Relaxed structures from a DFT study of the aqueous equilibrium [Mn(C3H4N2)(H2O)5]²⁺ ⇌ [Mn(C3H4N2)(OH)(H2O)4]⁺ + H⁺; ligand, in any protonation state: imidazole

They can include metastable forms and fragments. Learned potentials proposed many of the starting structures.

A dissolved species (3 C, 14 H, 1 Mn, 2 N and 5 O atoms, charge +2, sextet), relaxed in B3LYP-D4 in a continuum of water:
25
pbc="F F F"
Mn 0.21 -0.147 0.816
C -0.238 -0.877 -2.266
C -0.695 -0.349 -3.447
N -1.084 0.939 -3.151
C -0.863 1.162 -1.839
N -0.348 0.076 -1.27
H 0.158 -1.87 -2.067
H -0.777 -0.763 -4.448
H -1.082 2.104 -1.342
O -1.828 -0.862 1.376
O -0.356 1.95 1.354
O 0.745 -0.395 2.979
O 2.31 0.482 0.398
O 0.842 -2.277 0.596
H -1.472 1.615 -3.807
H -2.569 -0.542 0.836
H -2.111 -0.755 2.298
H -1.055 2.051 2.021
H 0.361 2.538 1.642
H 1.449 -1.029 3.192
H 0.96 0.409 3.48
H 2.837 0.833 1.134
H 2.436 1.109 -0.333
H 0.383 -2.93 1.149
H 1.788 -2.471 0.699

A dissolved species (3 C, 12 H, 1 Mn, 2 N and 4 O atoms, charge +2, sextet), relaxed in B3LYP-D4 in a continuum of water:
22
pbc="F F F"
Mn -0.862 -0.345 0.305
C 3.043 1.364 -0.357
C 2.063 0.83 0.439
N 0.963 0.522 -0.346
C 1.276 0.866 -1.593
N 2.522 1.376 -1.632
H 4.042 1.729 -0.136
H 2.072 0.648 1.511
H 0.637 0.761 -2.467
O -1.653 -0.695 -1.722
O -2.628 0.865 0.584
O -0.507 -0.038 2.455
O -0.815 -2.48 0.636
H -2.542 -1.078 -1.799
H -0.933 -2.825 1.536
H -3.386 0.761 -0.016
H 0.331 -0.367 2.819
H -3.001 0.99 1.472
H -1.194 -0.339 3.073
H 2.993 1.715 -2.47
H -1.098 -1.195 -2.342
H -1.324 -3.067 0.052

A dissolved species (3 C, 12 H, 1 Mn, 2 N and 4 O atoms, charge +2, sextet), relaxed in B3LYP-D4 in a continuum of water:
22
pbc="F F F"
Mn -0.868 -0.33 0.303
C 2.938 1.592 -0.351
C 1.876 1.22 0.431
N 0.965 0.524 -0.347
C 1.471 0.479 -1.577
N 2.658 1.113 -1.612
H 3.848 2.143 -0.13
H 1.704 1.403 1.489
H 1.013 0.005 -2.444
O -1.735 -0.532 -1.715
O -2.602 0.875 0.742
O -0.416 -0.173 2.45
O -0.904 -2.485 0.483
H -2.61 -0.948 -1.787
H -0.974 -2.893 1.361
H -2.945 0.935 1.649
H 0.449 -0.496 2.751
H -3.377 0.84 0.159
H -1.063 -0.532 3.079
H 3.247 1.215 -2.437
H -1.188 -0.957 -2.396
H -1.486 -2.998 -0.101

A dissolved species (3 C, 12 H, 1 Mn, 2 N and 4 O atoms, charge +2, sextet), relaxed in B3LYP-D4 in a continuum of water:
22
pbc="F F F"
Mn 0.589 -0.068 -0.799
C -2.66 0.333 2.006
C -2.14 0.276 0.738
N -0.769 0.099 0.823
C -0.468 0.05 2.118
N -1.585 0.189 2.856
H -3.675 0.46 2.372
H -2.651 0.35 -0.219
H 0.526 -0.081 2.541
O -0.094 -0.009 -2.844
O 0.405 -2.256 -0.988
O 0.917 2.099 -1.027
O 2.647 -0.308 -0.202
H -1.623 0.185 3.874
H -0.06 -0.814 -3.387
H 0.171 0.721 -3.426
H 0.999 -2.726 -1.596
H 0.415 -2.769 -0.164
H 1.57 2.406 -1.677
H 1.097 2.606 -0.218
H 3.287 0.399 -0.392
H 3.105 -1.144 -0.389

A dissolved species (3 C, 14 H, 1 Mn, 2 N and 5 O atoms, charge +2, sextet), relaxed in B3LYP-D4 in a continuum of water:
25
pbc="F F F"
Mn 0.648 0.323 0.513
C -2.07 -1.124 -2.57
C -1.035 -0.345 -2.117
N -0.842 -0.588 -0.769
C -1.743 -1.498 -0.414
N -2.5 -1.842 -1.476
H -2.529 -1.23 -3.55
H -0.422 0.367 -2.664
H -1.872 -1.92 0.58
O 2.197 1.411 1.698
O -0.807 0.538 2.201
O 2.281 -0.069 -0.969
O 1.279 -1.565 1.526
O 0.215 2.344 -0.353
H -3.261 -2.519 -1.465
H 2.532 0.958 2.489
H 1.988 2.314 1.987
H -0.511 1.067 2.96
H -1.684 0.886 1.971
H 2 -0.245 -1.882
H 2.975 0.606 -1.04
H 1.229 -1.595 2.495
H 2.161 -1.904 1.301
H 0.476 3.121 0.167
H -0.704 2.509 -0.619

A dissolved species (3 C, 16 H, 1 Mn, 2 N and 6 O atoms, charge +2, sextet), relaxed in B3LYP-D4 in a continuum of water:
28
pbc="F F F"
Mn 0.729 0.457 -0.172
C -3.1 -1.411 0.739
C -2.252 -0.336 0.648
N -1.023 -0.766 0.18
C -1.127 -2.077 -0.007
N -2.365 -2.498 0.32
H -4.135 -1.499 1.058
H -2.441 0.708 0.884
H -0.342 -2.736 -0.371
O 2.057 -0.706 1.342
O -0.451 2.418 -0.477
O 1.849 -1.182 -1.374
O 0.361 1.51 1.958
O 0.081 0.507 -2.521
O 2.461 1.779 -0.544
H -2.696 -3.46 0.264
H 2.191 -1.647 1.146
H 1.751 -0.679 2.262
H -0.765 2.696 0.399
H -1.238 2.374 -1.041
H 1.636 -0.96 -2.295
H 2.818 -1.212 -1.327
H -0.107 0.935 2.584
H 1.169 1.778 2.424
H 0.221 1.361 -2.959
H -0.866 0.324 -2.629
H 2.307 2.731 -0.436
H 3.277 1.59 -0.054

A dissolved species (3 C, 16 H, 1 Mn, 2 N and 6 O atoms, charge +2, sextet), relaxed in B3LYP-D4 in a continuum of water:
28
pbc="F F F"
Mn -0.178 0.27 0.758
C 1.71 -1.487 -2.751
C 1.62 -1.225 -1.407
N 0.495 -0.458 -1.169
C -0.086 -0.26 -2.347
N 0.621 -0.867 -3.323
H 2.434 -2.046 -3.339
H 2.284 -1.533 -0.603
H -0.998 0.305 -2.526
O 1.936 0.452 1.663
O 0.765 2.39 0.13
O -0.928 1.015 2.705
O 0.298 -1.759 1.803
O -1.924 1.512 -0.108
O -2.059 -1.246 0.552
H 0.384 -0.863 -4.313
H 2.083 0.151 2.573
H 2.241 1.373 1.636
H 0.654 2.569 -0.817
H 0.381 3.163 0.573
H -1.885 1.162 2.777
H -0.682 0.508 3.495
H 1.152 -2.16 1.578
H -0.376 -2.372 1.467
H -2.816 1.253 0.17
H -1.878 2.471 0.032
H -2.433 -1.259 -0.344
H -2.814 -1.059 1.132

A dissolved species with 12 outer waters (3 C, 38 H, 1 Mn, 2 N and 17 O atoms, charge +2, sextet), relaxed in B3LYP-D4 in a continuum of water:
61
pbc="F F F"
Mn 0.525 0.521 -0.612
C -0.625 0.041 -3.56
C -1.341 0.649 -4.561
N -1.466 1.966 -4.176
C -0.846 2.124 -2.988
N -0.322 0.973 -2.585
H -0.313 -0.997 -3.475
H -1.761 0.275 -5.49
H -0.804 3.069 -2.453
O -1.4 -0.68 -0.31
O -0.087 2.575 0.06
O 0.754 0.201 1.59
O 2.567 1.419 -0.972
O 1.453 -1.36 -1.242
H -1.944 2.7 -4.696
H -2.14 -0.295 -0.847
H -1.693 -0.551 0.615
H -1.053 2.597 0.269
H 0.383 2.803 0.89
H 1.268 -0.561 1.962
H 1.094 1.02 2.021
H 3.077 1.717 -0.173
H 2.563 2.172 -1.583
H 0.99 -2.194 -1.018
H 2.422 -1.463 -1.084
O -2.752 2.319 0.545
H -3.367 3.053 0.691
H -3.115 1.796 -0.211
O -3.912 -1.656 2.058
H -3.467 -2.506 1.919
H -3.182 -1.006 2.187
O 1.355 -4.097 1.351
H 0.94 -4.74 1.945
H 0.647 -3.835 0.716
O 2.175 -1.863 2.604
H 2.051 -1.987 3.557
H 1.883 -2.715 2.176
O -5.376 -0.954 -0.168
H -4.858 -1.244 0.626
H -5.612 -1.773 -0.628
O -1.965 0.308 2.321
H -0.986 0.289 2.232
H -2.258 1.101 1.819
O 4.464 -0.678 1.764
H 5.238 -0.978 2.265
H 3.684 -1.159 2.142
O 3.956 1.955 1.291
H 4.215 1.032 1.546
H 4.777 2.467 1.246
O 1.563 2.696 2.319
H 2.511 2.572 2.07
H 1.554 3.081 3.208
O 4.138 -1.014 -0.974
H 4.346 -0.965 -0.013
H 3.845 -0.107 -1.189
O -3.523 0.56 -1.407
H -4.28 0.009 -1.072
H -3.667 0.706 -2.353
O -0.455 -3.226 -0.517
H -0.9 -3.78 -1.175
H -0.966 -2.381 -0.467

A dissolved species with 12 outer waters (3 C, 40 H, 1 Mn, 2 N and 18 O atoms, charge +2, sextet), relaxed in B3LYP-D4 in a continuum of water:
64
pbc="F F F"
Mn 0.325 -0.229 -0.412
C 2.88 -1.634 -3.668
C 2.632 -1.306 -2.359
N 1.348 -0.807 -2.25
C 0.828 -0.832 -3.47
N 1.724 -1.325 -4.351
H 3.754 -2.047 -4.164
H 3.286 -1.398 -1.496
H -0.173 -0.509 -3.745
O 2.288 -0.042 0.844
O 1.187 2.001 -0.585
O -0.695 0.282 1.501
O 0.998 -2.455 0.409
O -1.238 0.797 -1.721
O -1.478 -1.814 -0.648
H 1.566 -1.446 -5.35
H 2.218 -0.214 1.812
H 2.63 0.86 0.766
H 0.723 2.571 -1.237
H 1.037 2.426 0.286
H -1.618 0.637 1.512
H -0.685 -0.509 2.091
H 1.964 -2.617 0.55
H 0.721 -3.118 -0.258
H -2.169 0.923 -1.433
H -0.969 1.672 -2.077
H -2.349 -1.611 -1.082
H -1.705 -2.181 0.22
O -3.873 1.224 -0.945
H -4.281 2.026 -1.304
H -3.723 1.389 0.02
O 2.031 -0.696 3.515
H 1.189 -1.208 3.442
H 1.878 -0.013 4.185
O -3.855 -1.333 -1.858
H -4.037 -0.416 -1.545
H -4.568 -1.878 -1.492
O -2.253 4.718 -0.921
H -2.201 5.684 -0.976
H -2.105 4.505 0.033
O -0.066 -3.906 -1.747
H -0.511 -4.751 -1.585
H -0.733 -3.217 -1.518
O -1.883 3.961 1.705
H -0.973 3.622 1.902
H -2.084 4.612 2.393
O 4.27 -2.264 3.347
H 4.235 -2.978 4.002
H 3.473 -1.71 3.527
O 0.493 2.69 2.026
H 0.161 1.76 2.044
H 1.1 2.781 2.776
O -3.114 1.543 1.613
H -3.69 1.355 2.37
H -2.774 2.466 1.743
O -0.194 -2.059 2.772
H 0.186 -2.405 1.921
H -0.729 -2.766 3.161
O -0.425 3.345 -2.367
H -0.235 3.762 -3.221
H -1.077 3.929 -1.898
O 3.646 -3.033 0.786
H 3.784 -3.987 0.69
H 3.907 -2.825 1.717

A dissolved species (3 C, 11 H, 1 Mn, 2 N and 4 O atoms, charge +1, sextet), relaxed in B3LYP-D4 in a continuum of water:
21
pbc="F F F"
Mn 0.922 0.499 0.619
C -1.685 -1.132 -2.454
C -0.998 -0.11 -1.851
N -0.325 -0.605 -0.746
C -0.603 -1.905 -0.686
N -1.419 -2.254 -1.7
H -2.324 -1.162 -3.332
H -0.942 0.937 -2.135
H -0.237 -2.605 0.062
O 0.634 2.42 -0.569
O 0.941 -1.243 2.08
O 2.903 0.618 0.69
O -0.338 1.495 2.143
H 0.095 -1.491 2.485
H 3.312 1.289 0.125
H -0.255 1.194 3.063
H -0.276 2.739 -0.684
H -0.321 2.465 2.181
H 1.558 -1.143 2.823
H -1.775 -3.192 -1.874
H 1.133 3.185 -0.24

A dissolved species (3 C, 13 H, 1 Mn, 2 N and 5 O atoms, charge +1, sextet), relaxed in B3LYP-D4 in a continuum of water:
24
pbc="F F F"
Mn -0.339 0.776 -0.691
C 1.995 -1.838 1.9
C 1.802 -0.707 1.148
N 0.536 -0.743 0.59
C -0.025 -1.875 0.998
N 0.827 -2.56 1.789
H 2.838 -2.187 2.491
H 2.482 0.122 0.971
H -1.024 -2.222 0.745
O -1.754 1.715 -1.832
O 0.374 -0.394 -2.506
O -0.79 1.995 1.18
O 1.499 2.031 -0.91
O -2.542 -0.53 -0.71
H 0.634 -3.458 2.227
H -2.053 2.58 -1.519
H -0.19 -0.32 -3.293
H 0.5 -1.348 -2.373
H -0.753 1.505 2.018
H -1.645 2.454 1.191
H 1.456 2.921 -0.525
H 1.825 2.157 -1.816
H -3.036 -0.415 0.116
H -2.62 0.34 -1.187

A dissolved species (3 C, 9 H, 1 Mn, 2 N and 3 O atoms, charge +1, sextet), relaxed in B3LYP-D4 in a continuum of water:
18
pbc="F F F"
Mn -1.272 0.095 -0.655
C 2.01 0.848 2.029
C 1.08 1.234 1.098
N 0.317 0.133 0.742
C 0.779 -0.897 1.447
N 1.798 -0.499 2.231
H 2.786 1.397 2.554
H 0.908 2.215 0.663
H 0.405 -1.918 1.411
O -0.429 1.28 -2.267
O -3.122 0.59 -0.283
O -1.107 -1.941 -1.387
H -3.75 0.544 -1.017
H 0.387 0.972 -2.695
H -0.279 -2.226 -1.807
H 2.323 -1.099 2.866
H -1.821 -2.297 -1.942
H -1.013 1.568 -2.987

A dissolved species (3 C, 11 H, 1 Mn, 2 N and 4 O atoms, charge +1, sextet), relaxed in B3LYP-D4 in a continuum of water:
21
pbc="F F F"
Mn 0.324 -0.599 -1.059
C 0.868 1.989 2.386
C 1.288 1.412 1.214
N 0.289 0.583 0.735
C -0.715 0.658 1.602
N -0.399 1.497 2.609
H 1.346 2.689 3.067
H 2.232 1.535 0.688
H -1.664 0.129 1.532
O 1.746 -0.918 -2.404
O 0.972 -2.426 0.133
O -1.64 -1.607 -1.173
O -0.692 1.095 -2.196
H 1.115 -3.25 -0.361
H -0.917 0.931 -3.126
H -2.226 -1.383 -1.914
H 1.817 -0.267 -3.116
H -1.5 1.458 -1.799
H 0.414 -2.676 0.888
H -1.66 -2.575 -1.105
H -1.001 1.725 3.398

A dissolved species (3 C, 13 H, 1 Mn, 2 N and 5 O atoms, charge +1, sextet), relaxed in B3LYP-D4 in a continuum of water:
24
pbc="F F F"
Mn 0.297 -0.673 -0.158
C -1.314 3.256 0.534
C -1.191 2.104 -0.221
N -0.323 1.259 0.439
C 0.034 1.94 1.555
N -0.533 3.146 1.663
H -1.913 4.145 0.33
H -1.654 1.827 -1.168
H 0.724 1.525 2.293
O 0.749 -0.004 -2.265
O -1.783 -1.321 -0.77
O 0.809 -2.761 -0.809
O 0.14 -1.538 1.913
O 2.502 -0.484 0.267
H 2.725 -0.349 1.201
H 0.547 -0.622 -2.986
H 0.025 -2.499 1.984
H 1.732 -2.917 -1.065
H -2.118 -2.146 -0.382
H 0.275 -3.145 -1.523
H -2.468 -0.658 -0.588
H 0.329 0.834 -2.521
H 2.951 0.234 -0.208
H -0.542 -1.152 2.485

A dissolved species (3 C, 11 H, 1 Mn, 2 N and 4 O atoms, charge +1, sextet), relaxed in B3LYP-D4 in a continuum of water:
21
pbc="F F F"
Mn -0.544 -0.075 0.496
C 2.344 0.327 -2.614
C 1.062 0.057 -2.175
N 1.05 0.204 -0.802
C 2.323 0.555 -0.482
N 3.14 0.643 -1.534
H 2.733 0.313 -3.633
H 0.169 -0.224 -2.732
H 2.633 0.743 0.547
O -0.527 -1.686 1.954
O 0.267 1.166 2.153
O -2.3 1.202 0.488
O -1.72 -1.393 -0.854
H -1.224 -2.361 1.924
H -1.212 -2.046 -1.362
H 0.666 2.016 1.904
H -2.541 1.686 1.294
H -0.399 -1.473 2.892
H -3.132 0.865 0.117
H -0.32 1.365 2.9
H -2.471 -1.883 -0.481

A dissolved species (3 C, 15 H, 1 Mn, 2 N and 6 O atoms, charge +1, sextet), relaxed in B3LYP-D4 in a continuum of water:
27
pbc="F F F"
Mn 0.358 0.355 -0.34
C -3.049 -1.623 1.374
C -2.109 -1.466 0.372
N -1.325 -0.379 0.696
C -1.827 0.065 1.875
N -2.865 -0.646 2.328
H -3.837 -2.373 1.461
H -1.945 -2.042 -0.537
H -1.41 0.929 2.396
O 2.37 0.785 -1.178
O 0.452 2.42 0.717
O -0.003 -0.827 -2.309
O -0.791 1.822 -1.733
O 1.644 0.189 1.724
O 1.226 -2.041 -0.241
H 2.458 0.709 -2.142
H 2.742 1.653 -0.953
H 1.096 2.268 1.429
H 0.794 3.174 0.213
H 0.397 -0.476 -3.12
H 0.495 -1.637 -2.099
H -0.598 2.771 -1.682
H -0.83 1.621 -2.681
H 2.517 -0.215 1.603
H 1.187 -0.392 2.353
H 2.146 -2.118 0.055
H 0.709 -2.529 0.419

A dissolved species (3 C, 13 H, 1 Mn, 2 N and 5 O atoms, charge +1, sextet), relaxed in B3LYP-D4 in a continuum of water:
24
pbc="F F F"
Mn 0.305 -0.615 -0.121
C -1.422 3.275 0.502
C -1.271 2.109 -0.228
N -0.363 1.312 0.436
C -0.01 2.032 1.529
N -0.618 3.22 1.618
H -2.056 4.137 0.288
H -1.742 1.794 -1.159
H 0.708 1.661 2.263
O 0.809 0.039 -2.222
O -1.746 -1.3 -0.789
O 0.854 -2.708 -0.735
O 0.106 -1.459 1.954
O 2.481 -0.336 0.377
H 3.102 -0.305 -0.369
H 0.614 -0.582 -2.943
H -0.032 -2.416 2.036
H 1.78 -2.855 -0.987
H -2.085 -2.12 -0.395
H 0.328 -3.114 -1.443
H -2.446 -0.642 -0.646
H 0.405 0.88 -2.493
H 2.873 -0.956 1.013
H -0.573 -1.051 2.514

A dissolved species with 12 outer waters (3 C, 37 H, 1 Mn, 2 N and 17 O atoms, charge +1, sextet), relaxed in B3LYP-D4 in a continuum of water:
60
pbc="F F F"
Mn 0.266 -0.095 -0.331
C -2.202 3.379 0.181
C -1.578 2.489 -0.673
N -0.527 1.903 0.009
C -0.568 2.466 1.239
N -1.551 3.357 1.398
H -3.06 4.025 -0.004
H -1.801 2.236 -1.709
H 0.132 2.197 2.03
O 0.765 0.363 -2.443
O -1.775 -0.879 -0.862
O 0.97 -2.238 -0.692
O -0.159 -0.681 1.85
O 2.39 0.289 0.324
H 2.443 0.434 1.3
H 0.17 -0.151 -3.037
H -0.222 -1.661 1.923
H 1.948 -2.28 -0.811
H -1.937 -1.84 -0.708
H 0.567 -2.71 -1.462
H -2.493 -0.41 -0.358
H 1.699 0.176 -2.717
H 2.876 1.03 -0.12
H -0.978 -0.319 2.271
O -2.126 -3.591 -0.46
H -1.565 -3.714 0.341
H -2.994 -3.969 -0.254
O -1.273 -1.079 -3.611
H -1.669 -0.893 -2.732
H -0.968 -2.005 -3.503
O 2.059 0.437 3.016
H 1.225 -0.03 2.769
H 2.57 -0.205 3.532
O 3.433 0.032 -2.965
H 3.65 -0.712 -2.365
H 3.643 0.828 -2.429
O -0.447 -3.575 -2.621
H -0.147 -4.429 -2.966
H -1.14 -3.778 -1.949
O -3.654 0.425 0.589
H -3.419 1.33 0.311
H -3.282 0.352 1.5
O -0.176 -3.408 1.458
H 0.305 -4.094 1.944
H 0.405 -3.133 0.705
O 3.66 2.159 -1.174
H 2.928 2.824 -1.273
H 4.436 2.648 -0.863
O -2.436 0.279 3.056
H -2.823 -0.307 3.724
H -2.485 1.197 3.434
O -2.53 2.878 3.875
H -3.437 3.203 3.98
H -2.223 3.219 2.978
O 1.448 3.674 -1.386
H 0.821 3.07 -0.933
H 1.436 4.484 -0.853
O 3.651 -1.822 -0.841
H 3.391 -1.076 -0.248
H 4.359 -2.304 -0.389

A dissolved species with 12 outer waters (3 C, 37 H, 1 Mn, 2 N and 17 O atoms, charge +1, sextet), relaxed in B3LYP-D4 in a continuum of water:
60
pbc="F F F"
Mn 0.258 0.475 -0.297
C 2.668 -2.267 2.162
C 2.48 -1.147 1.39
N 1.181 -1.128 0.919
C 0.592 -2.215 1.399
N 1.458 -2.927 2.152
H 3.531 -2.645 2.703
H 3.189 -0.361 1.144
H -0.437 -2.515 1.231
O -0.753 1.963 -1.424
O 0.54 -0.746 -2.17
O 0.153 1.782 1.583
O 2.292 1.369 -0.712
O -1.779 -0.516 0.182
H 1.246 -3.801 2.63
H -0.555 2.871 -1.155
H 0.277 -0.234 -2.965
H 0.163 -1.668 -2.246
H 0.376 1.261 2.394
H -0.747 2.142 1.776
H 2.378 2.226 -0.236
H 2.458 1.561 -1.668
H -1.972 -0.441 1.15
H -2.451 0.047 -0.273
O -4.252 3.117 0.548
H -3.973 2.467 -0.15
H -5.14 2.838 0.819
O -0.253 -3.289 -2.236
H -0.992 -3.337 -1.585
H 0.545 -3.649 -1.785
O 0.354 0.301 3.896
H 0.955 -0.458 3.85
H -0.534 -0.052 3.664
O 2.231 -4.02 -1.193
H 2.651 -3.154 -1.422
H 2.287 -4.079 -0.228
O 0.009 1.376 -3.817
H -0.354 1.71 -2.924
H -0.601 1.67 -4.508
O -2.358 -3.13 -0.461
H -3.216 -3.159 -0.91
H -2.215 -2.178 -0.235
O 2.073 3.611 0.897
H 2.733 3.711 1.599
H 1.362 3.047 1.285
O 3.171 -1.564 -2.047
H 3.611 -1.044 -1.358
H 2.271 -1.166 -2.119
O -3.218 1.345 -1.197
H -3.604 1.161 -2.065
H -2.255 1.671 -1.361
O 2.657 1.831 -3.391
H 3.156 1.079 -3.745
H 1.725 1.683 -3.687
O -2.366 2.522 2.38
H -2.402 3.165 3.103
H -3.088 2.779 1.744
O -2.183 -0.152 2.867
H -2.951 -0.555 3.299
H -2.38 0.816 2.802
